Relaxed point defects in InPS4 (I-4)

Each is one defect in a periodic cell, named by the atoms that it adds and removes. Nearby atoms may have rearranged, and its site needn't be the most stable one. Unless it was free, the lattice is the bulk crystal's, which may come from another functional.

P in place of one In atom (In7P9S32, charge +2), relaxed in r2SCAN+rVV10:
48
Lattice="-11.3076 0 0 0 -11.3076 0 -5.6538 -5.6538 9.0245" pbc="T T T"
In -11.306 -5.639 0.007
S -9.822 -10.185 1.009
S -1.41 -1.093 1.006
S -3.888 -9.885 1.127
S -1.717 -7.034 1.13
S -9.578 -4.267 1.146
S -7.401 -6.984 1.164
S -3.9 -4.327 1.166
S -7.382 -1.427 1.154
P -8.51 -11.456 2.216
P -2.768 -11.151 2.216
P -2.815 -5.692 2.22
P -8.499 -5.635 2.221
S -3.995 -12.572 2.961
S -7.279 -10.051 3.006
S -4.19 -6.785 3.275
S -9.887 -6.717 3.266
S -12.747 -4.657 3.328
S -7.133 -4.577 3.33
S -9.822 -12.418 3.414
S -12.79 -10.21 3.452
In -8.585 -8.457 4.453
In -14.021 -2.851 4.455
In -8.501 -2.926 4.549
In -14.104 -8.363 4.564
S -6.762 -7.135 5.582
S -4.547 -4.151 5.587
S -12.403 -12.79 5.715
S -10.186 -9.835 5.723
S -12.319 -7.089 5.72
S -10.262 -4.218 5.718
S -6.903 -12.939 6.011
S -4.378 -9.646 6.05
P -11.334 -14.161 6.802
P -5.501 -14.165 6.805
P -11.269 -8.472 6.805
P -5.806 -8.426 6.805
S -12.641 -9.569 7.833
S -12.7 -15.262 7.856
S -9.977 -13.085 7.876
S -15.531 -13.049 7.884
S -7.083 -9.554 7.867
S -9.913 -7.399 7.906
S -6.757 -15.501 8.017
S -15.841 -7.088 8.003
P -16.937 -16.941 9.018
In -11.307 -11.309 9.016
In -11.299 -5.656 9.005

P in place of one In atom (In7P9S32, charge +1, atomic moments summing to 0.6 μB), loosely relaxed in r2SCAN+rVV10:
48
Lattice="-11.3076 0 0 0 -11.3076 0 -5.6538 -5.6538 9.0245" pbc="T T T"
In -5.646 -5.652 0.034
In -11.307 -5.651 0.06
S -9.823 -10.225 0.893
S -1.418 -1.063 0.897
S -3.896 -9.889 1.125
S -7.393 -6.99 1.195
S -1.727 -7.016 1.21
S -9.579 -4.292 1.217
S -3.904 -4.313 1.209
S -7.372 -1.414 1.152
P -2.705 -11.169 2.147
P -8.571 -11.435 2.151
P -8.484 -5.653 2.281
P -2.823 -5.668 2.286
S -3.962 -12.541 2.966
S -7.309 -10.087 3.019
S -9.872 -12.441 3.328
S -4.189 -6.768 3.34
S -9.853 -6.744 3.336
S -12.739 -10.185 3.369
S -12.772 -4.615 3.398
S -7.128 -4.58 3.378
In -8.507 -8.459 4.524
In -8.491 -2.856 4.533
In -14.096 -2.84 4.528
In -14.118 -8.436 4.556
S -12.414 -12.774 5.724
S -10.173 -9.839 5.732
S -6.706 -7.156 5.704
S -12.349 -7.13 5.718
S -10.235 -4.176 5.715
S -4.601 -4.137 5.695
S -6.826 -12.797 5.795
S -4.461 -9.795 5.847
P -11.324 -14.135 6.798
P -5.614 -14.08 6.823
P -11.275 -8.49 6.807
P -5.702 -8.52 6.84
S -12.683 -15.25 7.845
S -15.564 -12.957 7.829
S -7.057 -9.656 7.826
S -12.64 -9.593 7.84
S -9.972 -13.058 7.883
S -9.922 -7.405 7.898
S -6.897 -15.15 8.081
S -15.719 -7.46 8.115
P -5.628 -5.648 8.766
In -11.297 -5.652 9.008

In in place of one S atom (In9P8S31, charge +1), loosely relaxed in r2SCAN+rVV10:
48
Lattice="-11.3076 0 0 0 -11.3076 0 -5.6538 -5.6538 9.0245" pbc="T T T"
In -0.071 -11.112 0.058
In -9.608 -9.126 1.077
S -7.384 -7.107 1.095
S -1.825 -7.036 1.116
S -3.861 -9.896 1.183
S -9.661 -4.445 1.23
S -4.005 -4.344 1.199
S -1.717 -1.289 1.195
S -7.257 -1.182 1.231
P -8.554 -5.831 2.207
P -2.899 -5.703 2.25
P -2.81 -11.269 2.279
P -8.167 -11.024 2.36
S -9.826 -7.285 3.079
S -9.718 -12.124 3.215
S -4.175 -12.361 3.33
S -4.227 -6.815 3.322
S -12.823 -4.635 3.314
S -12.775 -10.194 3.404
S -7.322 -4.816 3.455
S -6.823 -10.236 3.697
In -8.543 -2.718 4.335
In -2.848 -2.842 4.434
In -14.119 -8.443 4.568
In -8.325 -8.617 4.806
S -6.684 -12.81 5.531
S -10.24 -4.11 5.535
S -12.47 -12.781 5.677
S -10.273 -9.855 5.728
S -12.375 -7.094 5.721
S -4.534 -4.212 5.68
S -6.692 -7.052 5.782
S -4.451 -9.749 5.908
P -5.751 -14.218 6.661
P -11.356 -14.148 6.689
P -11.31 -8.452 6.806
P -5.597 -8.38 6.904
S -7.167 -15.27 7.624
S -12.642 -15.363 7.735
S -9.996 -13.12 7.82
S -7.042 -9.498 7.85
S -9.887 -7.408 7.84
S -15.716 -13.081 7.862
S -12.677 -9.51 7.906
S -15.624 -7.297 8.047
In -11.306 -11.32 8.901
In -11.161 -16.941 9.002
In -5.802 -11.295 8.972

In in place of one S atom (In9P8S31, charge +3), loosely relaxed in r2SCAN+rVV10:
48
Lattice="-11.3076 0 0 0 -11.3076 0 -5.6538 -5.6538 9.0245" pbc="T T T"
In -11.394 -5.655 0.186
In -8.736 -8.869 0.73
S -3.872 -9.949 1.123
S -1.812 -7.03 1.245
S -3.927 -4.271 1.233
S -1.866 -1.493 1.169
S -7.338 -1.223 1.155
S -9.539 -4.394 1.261
S -7.113 -6.956 1.372
P -2.836 -11.333 2.223
P -8.25 -11.081 2.246
P -2.897 -5.661 2.32
P -8.506 -5.742 2.361
S -9.803 -7.232 3.029
S -9.793 -12.08 3.168
S -12.729 -10.267 3.243
S -4.216 -12.348 3.349
S -4.224 -6.781 3.381
S -12.823 -4.601 3.406
S -6.923 -10.159 3.502
S -7.345 -4.703 3.657
In -14.048 -8.5 4.414
In -8.587 -13.911 4.46
In -2.901 -2.83 4.458
In -8.467 -8.625 4.751
S -12.371 -7.123 5.642
S -10.327 -4.022 5.596
S -6.687 -12.781 5.728
S -10.322 -9.925 5.718
S -4.4 -9.9 5.71
S -12.605 -12.727 5.801
S -6.66 -7.201 5.793
S -4.58 -4.235 5.766
P -5.702 -14.214 6.78
P -11.437 -14.066 6.756
P -5.469 -8.624 6.823
P -11.354 -8.483 6.752
S -12.721 -15.436 7.747
S -6.934 -9.662 7.806
S -9.913 -7.475 7.812
S -10.072 -13.13 7.936
S -12.718 -9.5 7.887
S -7.085 -15.116 7.985
S -15.627 -13.067 7.97
S -15.614 -7.401 7.978
In -6.421 -6.121 8.27
In -11.228 -11.17 8.907
In -11.161 -5.71 8.983

In in place of one S atom (In9P8S31, charge -1), relaxed in r2SCAN+rVV10:
48
Lattice="-11.3076 0 0 0 -11.3076 0 -5.6538 -5.6538 9.0245" pbc="T T T"
In -11.242 -11.258 0.127
In -5.707 -5.662 0.056
S -1.871 -1.416 1.081
S -3.893 -9.957 1.161
S -1.678 -7.002 1.211
S -9.559 -4.314 1.176
S -3.918 -4.34 1.191
S -7.189 -1.32 1.202
S -7.432 -7.009 1.292
In -10.167 -9.006 1.53
P -8.356 -11.148 2.112
P -2.832 -11.369 2.203
P -2.828 -5.68 2.279
P -8.459 -5.572 2.362
S -9.804 -12.35 3.045
S -12.76 -10.274 3.302
S -4.17 -6.814 3.312
S -7.079 -4.423 3.304
S -4.179 -12.358 3.379
S -12.797 -4.586 3.372
S -7.04 -10.336 3.532
S -9.719 -6.506 3.657
In -8.515 -13.953 4.418
In -2.845 -14.117 4.508
In -14.121 -8.556 4.498
In -8.378 -8.506 4.501
S -6.672 -12.757 5.601
S -10.195 -9.851 5.631
S -10.245 -4.039 5.625
S -12.469 -12.733 5.745
S -4.516 -9.892 5.687
S -12.4 -7.181 5.671
S -6.675 -7.165 5.718
S -4.529 -4.201 5.672
P -5.785 -14.24 6.691
P -11.276 -8.525 6.731
P -11.341 -14.078 6.781
P -5.586 -8.519 6.791
S -7.172 -15.377 7.534
S -12.643 -15.275 7.815
S -7 -9.653 7.769
S -12.641 -9.594 7.825
S -9.9 -7.436 7.776
S -15.72 -13.197 7.919
S -9.997 -13.033 7.918
S -15.6 -7.511 7.936
In -5.638 -11.298 8.993
In -11.212 -5.676 8.962

In in place of one S atom (In9P8S31, charge +2, atomic moments summing to 0.6 μB), loosely relaxed in r2SCAN+rVV10:
48
Lattice="-11.3076 0 0 0 -11.3076 0 -5.6538 -5.6538 9.0245" pbc="T T T"
In -5.595 -0.069 0.021
In -11.354 -5.62 0.128
In -9.108 -8.991 0.717
S -3.879 -9.962 1.113
S -1.826 -1.455 1.136
S -1.756 -7.007 1.22
S -3.918 -4.298 1.19
S -7.242 -7.011 1.305
S -9.534 -4.365 1.268
S -7.299 -1.343 1.282
P -2.816 -11.321 2.208
P -8.34 -11.246 2.342
P -2.862 -5.655 2.293
P -8.486 -5.728 2.354
S -12.714 -10.258 3.244
S -9.834 -7.026 3.217
S -4.177 -12.356 3.335
S -9.823 -12.287 3.296
S -4.195 -6.782 3.342
S -12.802 -4.593 3.388
S -7 -10.179 3.505
S -7.219 -4.685 3.548
In -14.044 -8.499 4.412
In -8.578 -14.081 4.501
In -2.854 -2.822 4.466
In -8.465 -8.566 4.706
S -6.765 -12.76 5.651
S -10.276 -9.899 5.731
S -4.436 -9.859 5.685
S -12.391 -7.143 5.676
S -10.281 -4.17 5.691
S -4.583 -4.159 5.749
S -12.488 -12.79 5.757
S -6.657 -7.145 5.791
P -5.679 -14.077 6.735
P -11.388 -14.151 6.784
P -5.484 -8.57 6.809
P -11.351 -8.503 6.776
S -15.614 -12.862 7.748
S -12.719 -15.404 7.799
S -6.936 -9.597 7.817
S -10.034 -13.141 7.923
S -12.717 -9.557 7.874
S -9.951 -7.466 7.854
S -7.015 -15.026 7.991
S -15.59 -7.37 7.959
In -6.347 -6.021 8.275
In -11.277 -11.251 8.954

In in place of one P atom (In9P7S32, charge -2), loosely relaxed in r2SCAN+rVV10:
48
Lattice="-11.3076 0 0 0 -11.3076 0 -5.6538 -5.6538 9.0245" pbc="T T T"
In -11.31 -5.618 0.017
In -0.002 -0.01 0.004
S -3.974 -4.304 1.035
S -7.333 -1.341 1.021
S -9.547 -9.977 1.129
S -1.75 -6.972 1.146
S -3.875 -9.869 1.31
S -7.433 -7.085 1.325
S -9.643 -4.353 1.337
S -1.652 -1.285 1.333
P -8.408 -11.349 2.152
P -2.902 -5.61 2.163
P -2.789 -11.234 2.356
P -8.526 -5.726 2.366
S -9.783 -12.476 3.161
S -7.044 -10.271 3.206
S -4.273 -6.714 3.18
S -12.839 -4.488 3.193
S -4.164 -12.389 3.352
S -7.154 -4.593 3.399
S -12.793 -10.175 3.499
S -9.84 -6.806 3.473
In -8.453 -8.635 4.525
In -2.866 -8.327 4.529
In -14.113 -2.817 4.496
In -8.502 -2.816 4.491
S -9.961 -10.106 5.594
S -4.581 -9.796 5.647
S -6.729 -7.164 5.635
S -12.678 -6.85 5.61
S -12.376 -12.791 5.662
S -6.763 -12.789 5.697
S -10.227 -4.153 5.671
S -4.524 -4.158 5.718
P -11.307 -14.127 6.783
P -5.657 -14.13 6.772
In -11.313 -8.479 6.766
P -5.661 -8.482 6.758
S -7.009 -15.258 7.807
S -7.007 -9.565 7.85
S -12.631 -15.208 7.881
S -9.988 -13.061 7.91
S -15.628 -13.027 7.86
S -12.948 -9.84 7.923
S -15.631 -7.421 7.888
S -9.682 -7.135 7.946
In -11.154 -16.921 8.995
In -11.466 -11.332 9.009

In in place of one P atom (In9P7S32, charge -1, atomic moments summing to 0.7 μB), loosely relaxed in r2SCAN+rVV10:
48
Lattice="-11.3076 0 0 0 -11.3076 0 -5.6538 -5.6538 9.0245" pbc="T T T"
In -5.775 -5.716 0.026
In -0.009 -5.629 0
S -7.337 -1.345 1.049
S -9.542 -9.971 1.133
S -3.971 -4.3 1.052
S -1.749 -6.974 1.151
S -3.871 -9.868 1.292
S -7.421 -7.102 1.329
S -9.579 -4.354 1.261
S -1.655 -1.288 1.317
P -8.409 -11.332 2.168
P -2.896 -5.616 2.172
P -2.791 -11.236 2.342
P -8.505 -5.727 2.355
S -9.78 -12.424 3.233
S -7.04 -10.26 3.22
S -4.284 -6.716 3.175
S -12.83 -4.506 3.219
S -4.165 -12.381 3.343
S -9.849 -6.796 3.444
S -7.143 -4.596 3.394
S -12.795 -10.16 3.479
In -14.12 -14.117 4.495
In -8.437 -8.606 4.508
In -2.908 -8.351 4.498
In -8.486 -2.823 4.508
S -9.984 -10.093 5.594
S -6.736 -7.156 5.648
S -12.724 -6.848 5.624
S -12.37 -12.783 5.659
S -6.751 -12.79 5.697
S -4.595 -9.808 5.651
S -10.232 -4.157 5.667
S -4.521 -4.16 5.712
P -11.304 -14.125 6.779
P -5.65 -14.135 6.773
In -11.346 -8.453 6.771
P -5.668 -8.487 6.762
S -7.006 -15.258 7.808
S -12.636 -15.204 7.874
S -9.973 -13.061 7.896
S -15.621 -13.037 7.865
S -12.949 -9.88 7.912
S -7.02 -9.562 7.855
S -15.626 -7.431 7.885
S -9.699 -7.156 7.954
In -11.173 -16.902 9.009
In -16.957 -5.658 9.021
